Relaxed structures from a DFT study of OH adsorbed on Al/Rh-terminated RhAl(110)

They can include metastable forms and reference structures, such as a clean host or a free molecule. Learned potentials proposed many of the starting structures, and made any amorphous part.

A slab (Al32HORh32), relaxed in rev-vdW-DF2 with the first 32 atoms held:
66
Lattice="10.3569 0 0 -3.4523 9.7646 0 0 0 22.5" pbc="T T F"
Rh 0.863 1.221 6
Al 3.452 1.221 6
Rh 6.042 1.221 6
Al 8.631 1.221 6
Al 0 3.662 6
Rh 2.589 3.662 6
Al 5.178 3.662 6
Rh 7.768 3.662 6
Rh -0.863 6.103 6
Al 1.726 6.103 6
Rh 4.315 6.103 6
Al 6.905 6.103 6
Al -1.726 8.544 6
Rh 0.863 8.544 6
Al 3.452 8.544 6
Rh 6.042 8.544 6
Al 0 0 8.114
Rh 2.589 0 8.114
Al 5.178 0 8.114
Rh 7.768 0 8.114
Rh -0.863 2.441 8.114
Al 1.726 2.441 8.114
Rh 4.315 2.441 8.114
Al 6.905 2.441 8.114
Al -1.726 4.882 8.114
Rh 0.863 4.882 8.114
Al 3.452 4.882 8.114
Rh 6.042 4.882 8.114
Rh -2.589 7.324 8.114
Al 0 7.324 8.114
Rh 2.589 7.324 8.114
Al 5.179 7.324 8.114
Rh 0.865 1.218 10.188
Al 3.448 1.218 10.246
Rh 6.044 1.215 10.188
Al 8.638 1.217 10.245
Al 0.005 3.655 10.246
Rh 2.594 3.661 10.19
Al 5.179 3.657 10.237
Rh 7.771 3.658 10.185
Rh -0.858 6.099 10.187
Al 1.727 6.103 10.232
Rh 4.322 6.096 10.249
Al 6.909 6.103 10.236
Al -1.726 8.548 10.246
Al 3.452 8.542 10.232
Rh 6.042 8.538 10.19
Rh 0.849 8.553 10.17
Rh 4.313 2.447 12.239
Rh 6.175 4.789 12.229
Rh 7.762 7.323 12.239
Rh 2.512 7.378 12.213
Rh 4.327 9.744 12.249
Rh 2.587 0.002 12.26
Rh -0.846 2.43 12.254
Rh 0.888 4.879 12.25
Al 5.164 0.018 12.442
Al 6.936 2.393 12.432
Al -1.669 4.869 12.433
Al -0.022 7.331 12.44
Al 0.008 -0.001 12.455
Al 1.729 2.433 12.455
Al 3.452 4.898 12.465
Al 5.161 7.319 12.465
O 4.66 5.859 13.697
H 4.818 5.748 14.656

A slab (Al32HORh32), relaxed in rev-vdW-DF2 with the first 32 atoms held:
66
Lattice="10.3569 0 0 -3.4523 9.7646 0 0 0 22.5" pbc="T T F"
Rh 0.863 1.221 6
Al 3.452 1.221 6
Rh 6.042 1.221 6
Al 8.631 1.221 6
Al 0 3.662 6
Rh 2.589 3.662 6
Al 5.178 3.662 6
Rh 7.768 3.662 6
Rh -0.863 6.103 6
Al 1.726 6.103 6
Rh 4.315 6.103 6
Al 6.905 6.103 6
Al -1.726 8.544 6
Rh 0.863 8.544 6
Al 3.452 8.544 6
Rh 6.042 8.544 6
Al 0 0 8.114
Rh 2.589 0 8.114
Al 5.178 0 8.114
Rh 7.768 0 8.114
Rh -0.863 2.441 8.114
Al 1.726 2.441 8.114
Rh 4.315 2.441 8.114
Al 6.905 2.441 8.114
Al -1.726 4.882 8.114
Rh 0.863 4.882 8.114
Al 3.452 4.882 8.114
Rh 6.042 4.882 8.114
Rh -2.589 7.324 8.114
Al 0 7.324 8.114
Rh 2.589 7.324 8.114
Al 5.179 7.324 8.114
Rh 0.868 1.218 10.188
Al 3.454 1.222 10.233
Rh 6.049 1.216 10.249
Al 8.635 1.221 10.237
Al 0 3.666 10.246
Rh 2.575 3.671 10.17
Al 5.178 3.66 10.233
Rh 7.768 3.657 10.19
Rh -0.861 6.101 10.188
Al 1.722 6.101 10.246
Rh 4.319 6.099 10.188
Al 6.912 6.1 10.245
Al -1.721 8.538 10.245
Rh 0.868 8.545 10.19
Al 3.453 8.54 10.237
Rh 6.046 8.541 10.184
Rh 9.488 2.441 12.24
Rh 4.237 2.497 12.213
Rh 2.587 7.329 12.24
Rh 4.449 9.67 12.229
Rh -0.84 9.761 12.25
Rh 0.86 4.884 12.26
Rh 6.053 4.862 12.25
Rh -2.573 7.312 12.254
Al 1.703 2.448 12.44
Al 3.438 4.902 12.441
Al 5.21 7.275 12.433
Al -3.396 9.751 12.433
Al 5.176 0.016 12.464
Al 6.889 2.438 12.466
Al -1.718 4.883 12.455
Al 0.003 7.316 12.455
O 6.378 0.983 13.696
H 6.537 0.868 14.654

A slab (Al32HORh32), relaxed in rev-vdW-DF2 with the first 32 atoms held:
66
Lattice="10.3569 0 0 -3.4523 9.7646 0 0 0 22.5" pbc="T T F"
Rh 0.863 1.221 6
Al 3.452 1.221 6
Rh 6.042 1.221 6
Al 8.631 1.221 6
Al 0 3.662 6
Rh 2.589 3.662 6
Al 5.178 3.662 6
Rh 7.768 3.662 6
Rh -0.863 6.103 6
Al 1.726 6.103 6
Rh 4.315 6.103 6
Al 6.905 6.103 6
Al -1.726 8.544 6
Rh 0.863 8.544 6
Al 3.452 8.544 6
Rh 6.042 8.544 6
Al 0 0 8.114
Rh 2.589 0 8.114
Al 5.178 0 8.114
Rh 7.768 0 8.114
Rh -0.863 2.441 8.114
Al 1.726 2.441 8.114
Rh 4.315 2.441 8.114
Al 6.905 2.441 8.114
Al -1.726 4.882 8.114
Rh 0.863 4.882 8.114
Al 3.452 4.882 8.114
Rh 6.042 4.882 8.114
Rh -2.589 7.324 8.114
Al 0 7.324 8.114
Rh 2.589 7.324 8.114
Al 5.179 7.324 8.114
Rh 0.871 1.218 10.179
Al 3.451 1.221 10.244
Rh 6.034 1.223 10.18
Al 8.63 1.223 10.23
Al 0.001 3.66 10.244
Rh 2.59 3.662 10.188
Rh 7.763 3.678 10.229
Rh -0.873 6.095 10.206
Al 1.722 6.107 10.238
Rh 4.319 6.093 10.191
Al 6.905 6.106 10.242
Rh 0.858 8.545 10.185
Al 3.444 8.544 10.242
Al -1.722 8.555 10.239
Rh 6.031 8.552 10.179
Al 5.178 3.67 10.261
Rh 7.756 0.008 12.245
Rh 9.498 2.415 12.226
Rh 0.872 4.892 12.249
Rh 2.573 7.329 12.247
Rh -2.606 7.375 12.215
Rh 2.593 0.011 12.259
Rh 4.315 2.429 12.253
Rh 5.977 4.991 12.272
Al 0.002 0.009 12.442
Al 1.719 2.442 12.431
Al 6.895 2.422 12.378
Al 3.445 4.89 12.432
Al -0.011 7.335 12.435
Al 5.138 7.375 12.412
Al 1.718 9.752 12.445
Al -1.654 4.848 12.548
O 7.531 4.704 13.942
H 7.453 5.399 14.621

A slab (Al32HORh32), relaxed in rev-vdW-DF2 with the first 32 atoms held:
66
Lattice="10.3569 0 0 -3.4523 9.7646 0 0 0 22.5" pbc="T T F"
Rh 0.863 1.221 6
Al 3.452 1.221 6
Rh 6.042 1.221 6
Al 8.631 1.221 6
Al 0 3.662 6
Rh 2.589 3.662 6
Al 5.178 3.662 6
Rh 7.768 3.662 6
Rh -0.863 6.103 6
Al 1.726 6.103 6
Rh 4.315 6.103 6
Al 6.905 6.103 6
Al -1.726 8.544 6
Rh 0.863 8.544 6
Al 3.452 8.544 6
Rh 6.042 8.544 6
Al 0 0 8.114
Rh 2.589 0 8.114
Al 5.178 0 8.114
Rh 7.768 0 8.114
Rh -0.863 2.441 8.114
Al 1.726 2.441 8.114
Rh 4.315 2.441 8.114
Al 6.905 2.441 8.114
Al -1.726 4.882 8.114
Rh 0.863 4.882 8.114
Al 3.452 4.882 8.114
Rh 6.042 4.882 8.114
Rh -2.589 7.324 8.114
Al 0 7.324 8.114
Rh 2.589 7.324 8.114
Al 5.179 7.324 8.114
Rh 0.865 1.24 10.223
Al 3.464 1.212 10.245
Rh 6.048 1.216 10.183
Al -0.004 3.665 10.235
Rh 2.571 3.653 10.224
Al 5.173 3.663 10.229
Rh 7.76 3.66 10.185
Rh -0.865 6.111 10.184
Rh 4.304 6.106 10.18
Al 6.893 6.111 10.242
Al -1.729 8.549 10.229
Rh 0.87 8.539 10.183
Al 3.451 8.546 10.245
Rh 6.035 8.554 10.18
Al 8.629 1.229 10.265
Al 1.718 6.103 10.265
Rh 4.353 2.456 12.239
Rh 6.013 4.891 12.243
Rh 7.751 7.348 12.243
Rh -0.864 9.724 12.239
Rh 9.419 2.539 12.26
Rh 0.748 4.922 12.259
Rh 2.598 7.333 12.261
Rh 4.309 9.755 12.261
Al 5.169 0.007 12.43
Al 10.341 0.012 12.391
Al 6.906 2.443 12.446
Al 3.435 4.894 12.392
Al 8.538 4.948 12.399
Al -0.001 7.322 12.446
Al 5.179 7.323 12.433
Al 1.873 2.337 12.502
O 0.837 3.058 13.788
H 0.891 3.006 14.756

A slab (Al32HORh32), relaxed in rev-vdW-DF2 with the first 32 atoms held:
66
Lattice="10.3569 0 0 -3.4523 9.7646 0 0 0 22.5" pbc="T T F"
Rh 0.863 1.221 6
Al 3.452 1.221 6
Rh 6.042 1.221 6
Al 8.631 1.221 6
Al 0 3.662 6
Rh 2.589 3.662 6
Al 5.178 3.662 6
Rh 7.768 3.662 6
Rh -0.863 6.103 6
Al 1.726 6.103 6
Rh 4.315 6.103 6
Al 6.905 6.103 6
Al -1.726 8.544 6
Rh 0.863 8.544 6
Al 3.452 8.544 6
Rh 6.042 8.544 6
Al 0 0 8.114
Rh 2.589 0 8.114
Al 5.178 0 8.114
Rh 7.768 0 8.114
Rh -0.863 2.441 8.114
Al 1.726 2.441 8.114
Rh 4.315 2.441 8.114
Al 6.905 2.441 8.114
Al -1.726 4.882 8.114
Rh 0.863 4.882 8.114
Al 3.452 4.882 8.114
Rh 6.042 4.882 8.114
Rh -2.589 7.324 8.114
Al 0 7.324 8.114
Rh 2.589 7.324 8.114
Al 5.179 7.324 8.114
Rh 0.864 1.221 10.188
Rh 6.039 1.237 10.219
Al 8.633 1.217 10.246
Al -0.005 3.664 10.237
Rh 2.592 3.651 10.192
Al 5.179 3.664 10.242
Rh 7.754 3.653 10.215
Rh -0.869 6.104 10.183
Al 1.717 6.103 10.242
Rh 4.305 6.112 10.178
Al 6.907 6.114 10.242
Al -1.727 8.547 10.244
Rh 0.856 8.546 10.178
Al 3.452 8.548 10.229
Rh 6.049 8.542 10.179
Al 3.453 1.23 10.267
Rh -0.853 2.451 12.249
Rh 0.844 4.888 12.245
Rh 6.008 4.945 12.215
Rh 2.579 7.333 12.245
Rh 4.312 9.739 12.232
Rh 4.257 2.55 12.279
Rh -2.581 7.34 12.258
Rh -0.866 9.755 12.258
Al 10.346 0.005 12.435
Al 1.722 2.446 12.439
Al 3.399 4.935 12.405
Al 8.619 4.896 12.419
Al -0.005 7.315 12.44
Al 5.181 7.342 12.441
Al 1.713 9.748 12.354
Al 6.986 2.381 12.563
O 5.843 2.595 13.953
H 5.747 1.939 14.665
